Relaxed structures from a DFT study of these cases:
- an O vacancy with added N near the interface of amorphous Al2O3 on amorphous InGaZnO4
- an O vacancy near the interface of amorphous Al2O3 on amorphous InGaZnO4

They can include metastable forms and reference structures, such as a clean host or a free molecule. Learned potentials proposed many of the starting structures, and made any amorphous part.

A periodic cell (Al52Ga20In20NO157Zn20, charge +3, net moment 2 μB), relaxed in HSE06:
270
Lattice="11 0 0 0 11 0 0 0 25.6374" pbc="T T T"
O 7.66 9.449 0.151
O 0.205 9.852 0.229
O 9.537 6.296 0.254
In 2.771 3.982 0.431
O 5.91 7.309 0.572
Zn 3.487 0.547 0.717
Zn 6.473 10.709 0.823
O 1.537 7.812 0.905
In 3.825 7.661 0.987
O 5.888 3.177 1.09
Ga 5.837 5.424 1.062
O 3.971 5.515 1.187
In 9.4 9.161 1.205
Zn 10.991 3.013 1.362
O 0.062 1.063 1.527
O 9.155 3.72 1.499
In 0.496 6.161 1.451
O 3.016 2.24 1.604
O 3.351 9.78 1.581
Zn 1.485 9.644 1.835
O 5.489 0.333 2.266
O 1.039 4.368 2.287
Ga 5.93 2.096 2.53
O 9.772 7.443 2.545
O 8.855 10.47 2.689
O 6.519 5.621 2.832
Ga 10.415 0.368 3.092
O 4.461 7.77 3.056
Zn 8.469 6.011 3.263
Ga 2.971 2.065 3.438
Zn 8.932 3.002 3.385
O 7.414 1.89 3.538
O 1.193 6.727 3.524
O 0.451 9.754 3.458
In 4.338 9.931 3.514
O 4.745 2.674 3.861
O 2.898 0.355 4.038
Zn 5.129 4.726 4.002
Ga 1.462 4.827 4.038
Ga 10.859 7.974 3.971
Zn 3.035 7.117 4.227
O 10.181 1.664 4.305
O 9.337 4.618 4.31
In 6.098 7.473 4.396
O 6.175 9.529 4.401
In 7.647 10.989 4.444
O 1.832 2.994 4.486
O 3.307 5.209 4.545
Zn 1.671 10.189 5.021
O 7.966 6.958 5.06
O 3.047 8.827 5.104
O 6.263 4.176 5.509
Ga 5.656 2.432 5.604
Zn 0.127 2.787 5.651
O 10.735 8.062 5.732
O 8.973 10.21 5.843
O 0.88 4.907 5.85
O 6.664 1 6.029
In 8.296 4.987 6.032
O 5.106 6.841 6.132
In 2.771 3.998 6.379
O 4.09 2.283 6.581
In 8.794 8.27 6.727
Zn 0.327 6.494 6.769
O 1.001 10.69 6.768
In 3.921 8.29 6.965
Zn 2.725 0.893 7.143
O 9.708 2.542 7.116
In 9.961 0.433 7.19
O 1.447 2.522 7.199
O 4.218 10.371 7.335
O 9.443 6.274 7.391
Zn 5.637 5.424 7.453
O 1.846 7.599 7.592
O 7.419 4.464 7.831
O 7.042 8.809 7.798
In 6.395 10.842 7.762
Ga 0.934 9.193 7.885
O 3.99 4.478 7.976
O 8.352 0.394 8.528
O 10.199 8.925 8.451
O 6.016 1.907 8.65
In 8.023 2.581 8.573
Ga 4.351 2.716 8.578
In 0.217 3.062 8.81
O 3.295 1.154 9.101
Zn 8.551 5.549 9.051
O 4.216 8.3 9.063
Ga 3.888 10.191 9.237
O 10.876 0.986 9.283
O 5.906 6.101 9.336
O 1.986 9.721 9.356
Zn 2.273 7.546 9.603
O 9.444 3.846 9.652
In 6.31 8.15 9.661
O 5.662 10.405 9.875
Zn 1.593 0.505 10.019
O 1.633 3.903 10.025
Ga 9.991 7.962 10.074
O 8.319 7.114 10.21
O 4.462 3.415 10.395
Ga 4.694 5.272 10.421
O 0.465 6.934 10.366
In 9.319 0.245 10.515
Zn 5.999 1.343 10.584
O 7.907 1.791 10.692
O 3.188 6.374 10.805
Ga 2.805 3.005 11.211
O 9.732 9.375 11.271
O 2.071 1.386 11.621
In 1.169 5.337 11.617
In 9.132 3.082 11.725
O 3.385 9.325 11.845
Zn 7.489 6.372 11.986
Ga 4.207 7.491 12.008
O 5.893 8.437 11.982
O 5.398 5.903 12.079
O 5.164 1.211 12.286
O 10.964 3.636 12.29
O 10.056 1.012 12.424
Zn 4.998 10.308 12.378
O 8.076 4.65 12.479
O 2.766 4.194 12.579
Ga 0.844 1.206 12.952
Ga 9.776 8.931 13.072
O 8.276 7.787 13.251
Ga 2.26 9.096 13.308
O 0.51 8.266 13.39
Zn 4.304 4.85 13.457
O 3.213 7.335 13.521
O 0.507 5.598 13.616
Ga 5.91 2.004 13.721
O 7.774 2.178 13.769
Ga 6.65 8.433 13.806
O 1.456 10.72 13.863
O 5.838 3.807 14.05
Al 0.023 3.969 14.087
Al 7.691 4.064 14.094
O 6.217 10.181 14.091
O 0.699 2.318 14.369
O 9.485 10.022 14.528
Al 0.606 6.971 14.61
In 9.277 1.136 14.818
O 9.378 3.78 14.856
O 7.411 5.56 15.085
O 3.023 9.21 15.118
O 5.699 7.577 15.246
Al 3.567 7.478 15.327
O 5.298 1.436 15.411
O 4.063 5.665 15.367
O 10.152 7.259 15.54
Al 1.832 10.408 15.613
O 1.905 6.741 15.732
Al 6.163 10.918 15.693
O 3.002 3.355 15.822
Al 5.763 5.664 15.844
O 0.621 4.226 15.964
Al 8.621 6.492 16.02
Al 9.765 8.99 15.958
Al 1.338 2.474 16.081
Al 2.369 5.011 16.068
O 7.806 0.324 16.235
O 2.158 0.942 16.312
O 8.149 8.251 16.335
Al 4.54 2.738 16.43
O 0.373 9.645 16.394
O 10.474 1.893 16.574
Al 9.788 3.615 16.676
O 5.69 4.082 16.817
O 5.506 9.726 16.807
Al 6.479 8.187 16.925
O 8.062 2.843 17.247
O 8.946 5.184 17.186
O 3.887 7.64 17.264
O 6.63 6.35 17.392
Al 7.269 4.364 17.597
O 2.639 10.104 17.735
Al 7.853 1.187 17.776
O 2.327 5.21 17.843
Al 4.123 9.291 17.791
O 4.201 1.876 17.929
O 1.5 2.562 18.05
Al 2.55 0.993 18.138
Al 0.903 9.532 18.107
Al 2.679 6.848 18.311
O 10.342 3.604 18.532
O 6.437 0.536 18.646
Al 10.84 1.803 18.585
O 1.27 7.853 18.594
O 6.739 8.451 18.707
O 10.166 9.084 18.68
O 0.8 0.201 18.814
O 9.264 0.875 18.782
Al 1.181 4.226 18.802
Al 7.222 6.755 19.131
O 7.474 4.687 19.34
O 8.968 6.762 19.333
Al 9.425 4.983 19.386
Al 10.65 7.449 19.422
Al 5.015 1.44 19.45
O 0.212 5.644 19.577
O 4.538 9.32 19.566
Al 6.36 9.944 19.735
Al 9.462 10.362 19.652
O 3.564 6.663 19.838
O 3.28 0.786 19.914
O 2.163 4.061 20.317
O 0.471 1.96 20.428
O 5.907 2.761 20.412
O 6.009 6.35 20.373
O 7.962 10.181 20.468
Al 4.879 7.736 20.613
Al 0.96 0.232 20.677
Al 6.134 4.582 20.747
O 1.954 9.703 20.819
O 5.55 0.283 20.895
Al 3.675 10.306 20.946
Al 3.045 5.433 20.991
O 9.558 4.7 21.147
O 10.396 10.493 21.084
O 10.918 7.604 21.171
O 6.213 8.739 21.383
Al 1.427 2.94 21.475
Al 6.551 1.602 21.652
O 4.441 4.553 21.687
Al 0.126 5.721 21.654
Al 1.594 8.157 21.741
O 1.885 6.353 21.923
O 3.667 8.326 21.871
Al 7.599 9.54 22.055
O 8.205 2.153 22.177
O 7.069 4.649 22.334
Al 8.683 3.87 22.362
O 1.008 0.461 22.516
O 2.755 2.37 22.544
O 0.641 4.059 22.521
Al 10.623 10.258 22.816
O 3.812 10.827 22.759
Al 4.22 3.257 22.862
O 9.107 9.112 22.897
O 7.129 0.041 23.016
O 5.546 2.06 23.082
Al 2.461 0.792 23.321
O 10.394 6.063 23.284
O 0.766 8.865 23.328
Al 9.434 7.463 23.382
Al 4.314 8.075 23.473
Al 6.6 5.76 23.624
O 5.109 6.566 23.609
Al 5.372 10.948 23.593
Al 8.395 1.198 23.694
O 7.694 7.169 23.809
O 9.3 3.823 24.043
O 9.926 0.435 24.115
O 5.58 9.216 24.074
Al 0.091 4.243 24.169
O 4.22 3.447 24.622
O 3.104 8.329 24.695
Al 6.728 8.19 24.949
O 2.048 0.427 24.976
O 7.51 2.011 25.008
Al 1.416 8.744 24.96
Al 5.686 2.447 25.059
O 0.448 2.643 25.104
O 5.172 0.695 25.22
O 6.867 4.868 25.173
O 1.15 5.118 25.337
Al 0.307 0.828 25.366
N 9.705 7.408 25.4
Ga 8.248 3.655 25.584

A periodic cell (Al52Ga20In20NO157Zn20, charge +2, net moment 1 μB), relaxed in HSE06:
270
Lattice="11 0 0 0 11 0 0 0 25.6374" pbc="T T T"
O 7.592 9.47 0.191
O 0.274 9.878 0.162
O 9.57 6.255 0.316
In 2.747 3.97 0.45
O 5.833 7.254 0.574
Zn 3.49 0.547 0.716
Zn 6.473 10.786 0.819
O 1.478 7.764 0.934
In 3.755 7.614 1.024
O 5.838 3.185 1.081
Ga 5.805 5.372 1.065
O 3.943 5.475 1.246
In 9.374 9.086 1.224
Zn 10.966 2.975 1.399
O 0.093 1.028 1.546
O 9.118 3.677 1.5
In 0.358 6.135 1.456
O 3.001 2.239 1.631
O 3.325 9.765 1.586
Zn 1.446 9.633 1.792
O 5.425 0.359 2.242
O 0.97 4.363 2.317
Ga 5.887 2.11 2.523
O 9.71 7.426 2.699
O 8.857 10.45 2.679
O 6.502 5.606 2.845
Ga 10.416 0.339 3.092
O 4.439 7.758 3.076
Zn 8.46 5.987 3.272
Zn 8.9 2.975 3.378
O 7.372 1.874 3.531
Ga 2.953 2.06 3.452
O 0.461 9.738 3.47
In 4.322 9.923 3.497
O 1.184 6.719 3.562
O 4.727 2.685 3.876
Zn 5.108 4.731 4.013
Ga 1.437 4.831 4.045
Ga 10.861 7.968 4.022
O 2.92 0.361 4.089
Zn 3.013 7.112 4.248
O 10.148 1.63 4.314
O 9.304 4.576 4.331
In 6.095 7.465 4.387
O 6.173 9.523 4.369
In 7.649 10.978 4.432
O 1.811 2.989 4.498
O 3.287 5.199 4.572
Zn 1.669 10.186 5.019
O 7.939 6.939 5.114
O 3.041 8.824 5.126
O 6.238 4.174 5.536
Ga 5.651 2.421 5.598
Zn 0.105 2.781 5.642
O 10.757 8.081 5.793
O 0.857 4.889 5.868
O 8.951 10.194 5.856
O 6.667 0.993 6.027
In 8.281 4.975 6.046
O 5.101 6.84 6.134
In 2.759 3.986 6.377
O 4.09 2.273 6.59
In 8.786 8.253 6.737
Zn 0.326 6.476 6.788
O 0.994 10.685 6.772
In 3.923 8.285 6.972
Zn 2.724 0.882 7.136
O 9.706 2.528 7.125
In 9.956 0.42 7.19
O 1.442 2.508 7.203
O 4.229 10.368 7.341
Zn 5.629 5.41 7.436
O 9.443 6.261 7.41
O 1.85 7.581 7.611
O 7.416 4.451 7.849
O 7.042 8.809 7.811
In 6.4 10.839 7.76
Ga 0.922 9.172 7.865
O 3.981 4.472 7.977
O 8.356 0.388 8.542
O 10.195 8.926 8.471
In 8.03 2.572 8.58
Ga 4.354 2.709 8.568
O 6.022 1.901 8.652
In 0.22 3.059 8.81
O 3.297 1.149 9.103
Zn 8.548 5.544 9.062
O 4.22 8.302 9.072
Ga 3.89 10.192 9.239
O 10.875 0.988 9.3
O 5.905 6.102 9.321
O 1.983 9.716 9.342
Zn 2.27 7.563 9.615
O 9.446 3.839 9.659
In 6.31 8.148 9.663
O 5.663 10.406 9.886
Zn 1.595 0.496 10.015
O 1.628 3.913 10.027
Ga 9.992 7.968 10.092
O 8.321 7.116 10.218
O 4.469 3.414 10.385
Ga 4.692 5.273 10.405
O 0.469 6.948 10.396
In 9.331 0.244 10.533
Zn 6.004 1.342 10.579
O 7.917 1.784 10.709
O 3.193 6.38 10.803
Ga 2.81 3.012 11.196
O 9.746 9.38 11.299
O 2.07 1.397 11.609
In 1.186 5.352 11.634
In 9.14 3.086 11.735
O 3.396 9.329 11.837
Zn 7.491 6.376 11.988
Ga 4.22 7.492 12.004
O 5.908 8.436 11.982
O 5.408 5.904 12.063
O 5.18 1.216 12.285
O 10.952 3.692 12.3
Zn 5.015 10.31 12.366
O 10.075 1.028 12.457
O 8.083 4.657 12.479
O 2.792 4.203 12.561
Ga 0.871 1.224 12.966
Ga 9.796 8.922 13.102
O 8.293 7.784 13.25
Ga 2.277 9.1 13.308
O 0.53 8.267 13.419
Zn 4.328 4.848 13.45
O 3.23 7.344 13.518
Ga 5.94 2.013 13.71
O 0.576 5.611 13.66
O 7.806 2.192 13.775
Ga 6.676 8.444 13.806
O 1.486 10.734 13.857
O 5.865 3.812 14.044
Al 0.04 3.997 14.101
Al 7.716 4.081 14.102
O 6.245 10.195 14.075
O 0.781 2.383 14.344
O 9.499 10 14.559
Al 0.633 6.986 14.658
In 9.284 1.106 14.815
O 9.402 3.821 14.866
O 7.433 5.581 15.083
O 3.067 9.228 15.098
O 5.715 7.597 15.234
O 4.099 5.681 15.342
Al 3.612 7.5 15.322
O 5.32 1.446 15.394
O 10.178 7.258 15.595
Al 1.886 10.43 15.607
Al 6.175 10.925 15.681
O 3.033 3.369 15.788
Al 5.791 5.685 15.847
O 1.952 6.764 15.759
O 0.65 4.239 16.02
Al 9.795 8.996 16.023
Al 1.36 2.492 16.068
Al 2.426 5.025 16.057
Al 8.63 6.497 16.055
O 7.816 0.314 16.23
O 2.193 0.973 16.293
O 8.159 8.258 16.338
Al 4.565 2.754 16.405
O 0.426 9.667 16.364
O 10.48 1.877 16.51
Al 9.782 3.583 16.686
O 5.707 4.099 16.802
O 5.519 9.742 16.793
Al 6.487 8.204 16.926
O 8.05 2.823 17.238
O 8.933 5.163 17.209
O 3.944 7.657 17.261
O 6.644 6.372 17.383
Al 7.269 4.346 17.613
O 2.688 10.146 17.697
Al 7.873 1.166 17.775
O 2.474 5.191 17.826
Al 4.154 9.307 17.805
O 4.236 1.905 17.905
O 1.505 2.568 18.04
Al 2.587 1.022 18.125
Al 0.955 9.566 18.073
Al 2.708 6.858 18.282
O 10.3 3.523 18.525
O 1.347 7.918 18.541
O 6.456 0.528 18.64
Al 10.859 1.79 18.626
O 10.178 9.08 18.57
Al 1.157 4.279 18.663
O 6.734 8.476 18.701
O 0.835 0.205 18.818
O 9.291 0.83 18.763
O 0.132 5.709 19.039
Al 7.216 6.78 19.138
O 7.475 4.708 19.339
Al 9.45 5.033 19.284
Al 10.69 7.43 19.295
Al 5.051 1.46 19.427
O 8.944 6.815 19.353
O 4.546 9.338 19.58
Al 9.477 10.308 19.629
Al 6.373 9.951 19.754
O 3.325 0.823 19.878
O 3.509 6.709 19.863
O 1.971 4.188 20.303
O 5.97 6.365 20.341
O 5.934 2.777 20.376
O 0.456 1.928 20.452
O 7.986 10.159 20.472
Al 4.859 7.753 20.634
Al 0.961 0.207 20.698
Al 6.128 4.598 20.724
O 2.009 9.728 20.81
O 5.569 0.309 20.888
Al 3.707 10.371 20.933
Al 3.007 5.451 20.989
O 0.089 7.494 21.018
O 9.698 4.735 21.066
O 10.427 10.395 21.061
O 6.209 8.753 21.388
Al 1.356 2.996 21.462
O 4.407 4.527 21.607
Al 6.544 1.645 21.659
Al 1.664 8.149 21.714
Al 0.144 5.775 21.812
O 3.66 8.317 21.902
O 1.926 6.328 22.046
Al 7.618 9.518 22.065
O 8.215 2.179 22.155
Al 8.739 3.92 22.287
O 7.118 4.707 22.273
O 1.001 0.421 22.53
O 2.724 2.395 22.471
O 0.616 4.067 22.594
O 3.829 10.876 22.741
Al 4.178 3.288 22.846
Al 10.622 10.198 22.819
O 9.107 9.05 22.905
O 7.112 0.036 23.023
O 5.567 2.179 23.065
Al 2.459 0.83 23.299
O 10.305 6.11 23.308
O 0.79 8.823 23.286
O 5.02 6.447 23.548
Al 4.264 7.977 23.504
Al 6.563 5.743 23.609
Al 9.328 7.456 23.644
Al 5.367 10.869 23.614
Al 8.398 1.217 23.682
O 7.576 7.178 23.868
O 9.278 3.825 24
O 9.911 0.409 24.087
O 5.509 9.153 24.097
Al 0.055 4.199 24.239
O 4.158 3.438 24.612
O 3.054 8.245 24.72
Al 1.35 8.629 24.948
O 2.09 0.574 24.969
O 7.508 2.014 25.007
Al 5.68 2.481 25.011
Al 6.677 8.199 25.029
O 0.344 2.615 25.137
O 6.81 4.811 25.137
O 5.174 0.713 25.184
Al 0.316 0.793 25.36
O 1.138 5.083 25.358
N 9.646 7.498 25.501
Ga 8.257 3.673 25.555

A periodic cell (Al52Ga20In20NO157Zn20, charge +1), relaxed in HSE06:
270
Lattice="11 0 0 0 11 0 0 0 25.6374" pbc="T T T"
Ga 8.42 3.851 0.157
O 7.513 9.438 0.224
O 10.83 9.206 0.356
In 2.603 3.972 0.494
Zn 6.749 0.196 0.644
O 5.773 7.08 0.556
Zn 3.496 0.52 0.679
O 9.142 5.408 0.972
O 5.817 3.165 1.127
Ga 5.737 5.204 1.091
In 3.7 7.464 1.062
O 3.905 5.328 1.321
In 0.094 6.285 1.303
O 0.141 0.864 1.414
O 9 2.78 1.533
In 9.057 9.044 1.467
O 3.277 9.739 1.455
O 2.922 2.188 1.587
Zn 10.907 2.925 1.636
Zn 1.398 9.341 1.605
O 1.772 7.44 1.876
O 5.516 0.338 2.128
O 0.939 4.47 2.157
Ga 5.784 2.086 2.56
O 9.565 7.498 2.699
O 8.688 10.626 2.711
O 6.431 5.522 2.838
Zn 8.444 5.696 2.815
Ga 10.385 0.309 3.001
O 4.451 7.721 3.069
Ga 2.883 2.019 3.404
O 0.354 9.71 3.403
In 4.304 9.883 3.356
Zn 8.767 2.833 3.48
O 7.094 1.964 3.841
O 4.595 2.712 3.846
Zn 2.707 7.163 3.915
O 2.928 0.325 4.039
Ga 1.288 4.785 4.016
Zn 4.943 4.765 3.985
O 0.795 6.577 4.077
Ga 10.686 8.021 4.096
O 10.152 1.595 4.24
O 9.189 4.543 4.21
O 1.673 2.948 4.362
In 6.076 7.438 4.37
O 6.098 9.525 4.363
O 3.132 5.227 4.527
In 7.552 10.974 4.527
Zn 1.622 10.171 4.917
O 2.946 8.772 5.018
O 7.93 7.043 5.127
Ga 5.704 2.425 5.498
O 6.129 4.234 5.51
Zn 0.088 2.68 5.646
O 0.754 4.687 5.938
In 8.197 5.079 5.909
O 10.723 8.222 5.899
O 8.885 10.193 5.897
O 5.128 6.83 6.144
O 6.671 1.019 6.161
In 2.733 3.958 6.316
O 4.107 2.265 6.522
Zn 0.302 6.426 6.577
O 0.981 10.658 6.714
In 3.841 8.235 6.849
In 8.722 8.249 6.768
Zn 2.748 0.823 7.058
O 9.725 2.413 7.131
O 1.479 2.416 7.172
In 9.947 0.316 7.272
O 9.427 6.263 7.336
O 4.206 10.317 7.295
Zn 5.598 5.343 7.377
O 1.826 7.498 7.546
O 7.438 4.428 7.748
Ga 0.859 9.072 7.699
In 6.357 10.834 7.826
O 7.022 8.83 7.863
O 3.93 4.443 7.956
In 8.018 2.554 8.499
Ga 4.314 2.672 8.491
O 10.171 8.958 8.481
O 8.322 0.371 8.612
O 6.001 1.912 8.676
In 0.226 3.023 8.738
Zn 8.56 5.534 8.965
O 4.193 8.247 8.999
O 3.277 1.115 9.057
O 1.941 9.659 9.241
Ga 3.834 10.127 9.173
O 10.848 0.981 9.347
O 5.897 6.024 9.296
Zn 2.236 7.542 9.547
O 9.441 3.83 9.598
In 6.251 8.07 9.613
O 5.559 10.398 9.938
Zn 1.584 0.434 9.956
O 1.586 3.9 10.007
Ga 9.973 7.983 10.081
O 8.315 7.087 10.185
O 4.44 3.378 10.353
Ga 4.652 5.239 10.367
O 0.446 6.959 10.407
In 9.292 0.266 10.577
Zn 5.947 1.468 10.579
O 7.893 1.819 10.743
O 3.161 6.368 10.777
Ga 2.778 2.991 11.149
O 9.723 9.386 11.314
O 2.033 1.378 11.561
In 1.189 5.355 11.603
In 9.131 3.166 11.656
O 3.385 9.299 11.8
Zn 7.477 6.391 11.946
O 5.375 5.883 12.031
Ga 4.196 7.468 11.985
O 5.904 8.404 11.978
Zn 5.061 10.298 12.15
O 5.176 1.211 12.29
O 10.931 3.716 12.298
O 10.066 1.038 12.535
O 2.788 4.18 12.528
O 8.075 4.685 12.493
Ga 0.879 1.251 12.955
Ga 9.804 8.913 13.106
O 8.297 7.778 13.259
Ga 2.306 9.121 13.296
Zn 4.322 4.827 13.432
O 0.557 8.288 13.426
O 3.243 7.36 13.531
Ga 5.952 2.004 13.701
O 0.633 5.613 13.67
O 7.805 2.22 13.816
Ga 6.676 8.467 13.785
O 1.53 10.769 13.845
O 5.854 3.808 14.054
Al 0.045 4.016 14.086
Al 7.719 4.088 14.109
O 6.301 10.219 14.06
O 0.815 2.42 14.343
O 9.534 9.994 14.571
Al 0.686 7.001 14.652
In 9.311 1.105 14.766
O 9.425 3.863 14.882
O 7.444 5.595 15.092
O 3.095 9.254 15.106
O 5.738 7.629 15.249
Al 3.642 7.529 15.328
O 5.345 1.453 15.395
O 4.124 5.709 15.353
O 10.227 7.27 15.592
Al 1.923 10.475 15.578
Al 6.219 10.939 15.662
O 3.061 3.401 15.796
O 1.986 6.79 15.782
Al 5.812 5.734 15.859
Al 8.672 6.51 16.025
Al 9.848 9.009 16.034
Al 1.384 2.528 16.07
O 0.681 4.266 16.08
Al 2.466 5.059 16.087
O 7.857 0.34 16.227
O 2.216 1.006 16.305
Al 4.615 2.794 16.372
O 8.212 8.262 16.352
O 0.48 9.709 16.356
O 10.513 1.907 16.528
Al 9.804 3.61 16.698
O 5.739 4.14 16.805
O 5.568 9.774 16.805
Al 6.541 8.241 16.934
O 8.938 5.194 17.215
O 8.074 2.854 17.267
O 3.989 7.69 17.313
O 6.652 6.419 17.404
Al 7.289 4.383 17.622
O 2.767 10.205 17.739
Al 7.929 1.187 17.769
Al 4.22 9.342 17.844
O 4.303 1.958 17.883
O 2.54 5.223 17.87
Al 2.654 1.08 18.118
O 1.55 2.615 18.074
Al 1.022 9.618 18.055
Al 2.749 6.897 18.32
O 1.387 7.965 18.492
O 10.218 9.11 18.539
Al 10.893 1.817 18.616
O 10.308 3.538 18.559
Al 1.152 4.337 18.631
O 6.519 0.564 18.659
O 6.803 8.538 18.715
O 0.877 0.242 18.817
O 9.335 0.841 18.777
O 0.091 5.753 18.846
Al 7.24 6.83 19.146
Al 10.734 7.45 19.214
O 7.502 4.774 19.349
Al 9.452 5.082 19.272
Al 5.133 1.54 19.404
O 8.971 6.872 19.403
O 4.626 9.386 19.636
Al 9.536 10.317 19.638
Al 6.449 10 19.785
O 3.406 0.936 19.866
O 3.409 6.822 19.989
O 5.946 6.419 20.312
O 5.98 2.857 20.378
O 1.822 4.383 20.392
O 0.489 1.949 20.463
O 8.059 10.188 20.519
Al 1.01 0.224 20.683
Al 4.901 7.813 20.737
O 2.144 9.8 20.741
Al 6.149 4.672 20.754
O 5.636 0.388 20.902
O 0.325 7.376 20.887
Al 3.806 10.519 20.907
O 9.725 4.801 21.095
Al 2.981 5.537 21.11
O 10.523 10.321 21.056
Al 1.347 3.039 21.478
O 6.276 8.792 21.459
O 4.384 4.584 21.617
Al 1.803 8.227 21.607
Al 6.542 1.749 21.704
Al 0.168 5.777 21.784
O 3.689 8.288 21.999
Al 7.706 9.544 22.11
O 8.247 2.17 22.235
Al 8.784 3.91 22.322
O 7.212 4.771 22.252
O 1.959 6.351 22.352
O 1.069 0.418 22.496
O 2.729 2.443 22.466
O 0.561 4.078 22.623
O 3.894 10.925 22.721
Al 10.783 10.135 22.839
Al 4.164 3.374 22.9
O 9.182 9.089 23.001
O 5.634 2.4 23.07
O 0.935 8.74 23.121
O 7.113 10.977 23.116
Al 2.508 0.848 23.292
O 10.52 6.329 23.376
O 5.25 6.479 23.455
Al 4.2 7.815 23.605
Al 6.737 5.714 23.692
Al 5.36 10.762 23.698
Al 8.412 1.169 23.76
Al 9.479 7.619 23.966
O 10.036 0.494 24.128
O 9.304 3.938 24.061
O 7.771 7.128 24.178
Al 1.201 7.17 24.168
O 5.35 9.073 24.245
Al 0.064 4.31 24.267
O 4.085 3.493 24.648
O 2.876 7.619 24.721
O 2.021 0.621 24.933
Al 5.735 2.618 24.994
O 5.127 0.802 25.106
O 7.504 1.865 25.093
O 6.752 4.569 25.078
O 1.176 5.439 25.117
Al 6.592 8.137 25.117
Al 0.358 1.091 25.3
O 0.521 2.892 25.281
N 10.698 7.847 25.398
